Relaxed structures from a DFT study of F on O's site next to Ga on Al's site in Al2O3 (R-3c)

They can include metastable forms, forms that only their symmetry keeps from distorting, and reference structures, such as a clean host or a free molecule. Many lattices were held, and may come from another functional. Learned potentials proposed many of the starting structures, and made any amorphous part.

A supercell with the defect (75 Al, 1 F, 1 Ga and 113 O atoms, charge -1), relaxed in r2SCAN:
190
Lattice="4.7596 10.9917 -4.3321 7.1393 -9.6178 -4.3321 -11.8989 -1.374 -4.3321" pbc="T T T"
O 0.801 1.403 -11.727
Al -0.012 -0.021 -11.03
Al 2.373 1.377 -10.698
Al 0.01 -2.753 -10.59
Al -2.385 1.368 -10.574
F -3.52 -7.692 -9.818
O -3.097 -5.321 -9.774
O -3.109 -2.835 -9.756
O -0.912 -4.119 -9.747
O 1.656 -2.858 -9.74
O -0.733 -1.275 -9.738
O 4.044 -1.281 -9.72
O -3.304 -0.007 -9.747
O 1.451 -0.005 -9.719
O 6.225 -0.002 -9.745
O -0.777 1.247 -9.679
O 4.03 1.244 -9.731
O -3.113 2.855 -9.741
O 1.66 2.87 -9.717
O -0.916 4.109 -9.749
O -3.097 5.366 -9.748
Al -4.768 -5.511 -8.925
Al 0.011 -5.5 -8.893
Al -2.374 -1.373 -8.899
Al 2.381 -1.362 -8.905
Al 7.138 -1.365 -8.909
Al -4.757 2.731 -8.901
Al 0.012 2.734 -8.907
Al 4.744 2.738 -8.914
Al -2.375 6.861 -8.904
Al -2.375 -4.121 -8.431
Al 2.378 -4.111 -8.425
Al -4.743 -0.008 -8.438
Al 0.008 0.003 -8.409
Al 4.751 0.004 -8.427
Al 9.522 0.004 -8.429
Al -2.373 4.114 -8.423
Al 2.38 4.111 -8.419
Al -4.758 8.242 -8.4
Al -4.774 -8.302 -8.317
O -6.442 -8.358 -7.565
O -4.035 -6.765 -7.585
O 0.736 -6.752 -7.58
O -6.221 -5.495 -7.577
O -1.457 -5.486 -7.577
O 3.29 -5.491 -7.58
O -4.027 -4.242 -7.593
O 0.732 -4.23 -7.579
O 5.476 -4.22 -7.597
O -6.393 -2.649 -7.585
O -1.648 -2.641 -7.585
O 3.106 -2.633 -7.575
O 7.864 -2.623 -7.591
O -3.827 -1.381 -7.585
O 0.92 -1.374 -7.566
O 5.681 -1.369 -7.579
O 10.441 -1.367 -7.587
O -6.377 -0.123 -7.625
O -1.648 -0.12 -7.567
O 3.109 -0.113 -7.56
O 7.87 -0.107 -7.589
O -4.015 1.482 -7.594
O 0.73 1.485 -7.56
O 5.486 1.481 -7.576
O 10.24 1.484 -7.575
O -6.209 2.745 -7.584
O 3.302 2.745 -7.564
O 8.054 2.743 -7.582
O -1.455 2.752 -7.569
O -4.025 4.01 -7.58
O 0.73 4.012 -7.572
O 5.488 4.004 -7.575
O -6.412 5.59 -7.571
O -1.646 5.602 -7.585
O 3.102 5.608 -7.577
O -3.829 6.855 -7.576
O 0.923 6.872 -7.588
O -6.418 8.105 -7.558
O -1.639 8.127 -7.579
O -4.021 9.665 -7.527
O -1.559 -8.29 -7.438
Al 0.003 5.499 -6.75
Al -7.142 -6.869 -6.733
Al -2.367 -6.868 -6.714
Al 2.372 -6.878 -6.743
Al -4.735 -2.765 -6.741
Al -0.001 -2.749 -6.741
Al 4.756 -2.738 -6.743
Al 9.512 -2.698 -6.743
Al -7.074 1.347 -6.72
Al -2.374 1.371 -6.742
Al 2.381 1.372 -6.723
Al 7.135 1.37 -6.746
Al -4.758 5.496 -6.739
Al 4.753 5.489 -6.748
Al -2.387 9.615 -6.735
Al 2.379 -9.62 -6.26
Al -4.759 -5.505 -6.264
Al 0.002 -5.498 -6.251
Al 4.705 -5.474 -6.256
Al -7.086 -1.421 -6.264
Al -2.378 -1.375 -6.257
Al 2.377 -1.371 -6.25
Al 7.134 -1.371 -6.263
Al -0.002 2.75 -6.257
Al 4.762 2.744 -6.259
Al -4.735 2.767 -6.256
Al -9.424 2.874 -6.338
Al 7.145 6.82 -6.255
Al -2.381 6.873 -6.258
Al 2.384 6.878 -6.264
O 4.036 -9.719 -5.416
O 1.644 -8.135 -5.413
O 6.453 -8.088 -5.395
O 3.824 -6.875 -5.417
O -0.909 -6.832 -5.362
O -3.112 -5.603 -5.418
O 1.653 -5.608 -5.414
O 6.3 -5.57 -5.417
O -5.48 -4.024 -5.417
O -0.728 -4.009 -5.417
O 4.007 -3.993 -5.419
O -8.044 -2.772 -5.419
O -3.281 -2.762 -5.423
O 1.455 -2.752 -5.42
O 6.213 -2.747 -5.421
O -5.435 -1.515 -5.423
O -0.736 -1.486 -5.42
O 4.03 -1.478 -5.406
O -7.551 0.085 -5.426
O -3.102 0.111 -5.413
O 1.653 0.116 -5.397
O 6.413 0.104 -5.428
O -5.603 1.425 -5.408
O -0.915 1.373 -5.406
O 3.835 1.38 -5.398
O -7.861 2.641 -5.413
O -3.091 2.644 -5.422
O 1.649 2.635 -5.408
O 6.416 2.631 -5.423
O -5.481 4.244 -5.414
O -0.733 4.24 -5.423
O 4.024 4.231 -5.416
O -3.3 5.496 -5.416
O 1.458 5.51 -5.434
O 6.215 5.461 -5.42
O -0.727 6.763 -5.421
O 4.034 6.755 -5.422
O 6.424 8.227 -5.402
O 1.646 8.355 -5.419
O 3.815 9.608 -5.42
Ga -9.518 -0.021 -4.981
Al 4.756 -8.236 -4.566
Al -2.378 -4.13 -4.576
Al 2.369 -4.122 -4.571
Al -4.766 0.008 -4.579
Al 0.002 -0.01 -4.57
Al 4.766 0.008 -4.572
Al -2.381 4.13 -4.58
Al 2.364 4.129 -4.609
Al 4.778 8.241 -4.582
Al 2.369 -6.879 -4.094
Al -0.006 -2.757 -4.102
Al 4.759 -2.752 -4.095
Al -4.751 -2.747 -4.094
Al -7.165 1.349 -4.058
Al -2.386 1.37 -4.1
Al 2.385 1.382 -4.051
Al -0.011 5.519 -4.113
Al 4.776 5.494 -4.105
O 0.917 -4.139 -3.265
O -1.651 -2.861 -3.252
O 3.111 -2.881 -3.256
O -4.016 -1.265 -3.251
O 0.718 -1.277 -3.292
O -1.682 2.868 -3.266
O 0.915 4.152 -3.31
O 3.117 5.429 -3.274
O 3.108 -5.397 -3.248
O -6.187 -0.006 -3.23
O -1.453 0.011 -3.238
O 3.304 -0.006 -3.22
O -4.019 1.263 -3.242
O 0.724 1.297 -3.214
O 3.121 2.887 -3.226
Al -2.378 -1.375 -2.407
Al 2.363 -1.436 -2.402
Al -0.074 2.818 -2.444
Al -0.001 -0.007 -1.917
O 1.547 -0.428 -1.107
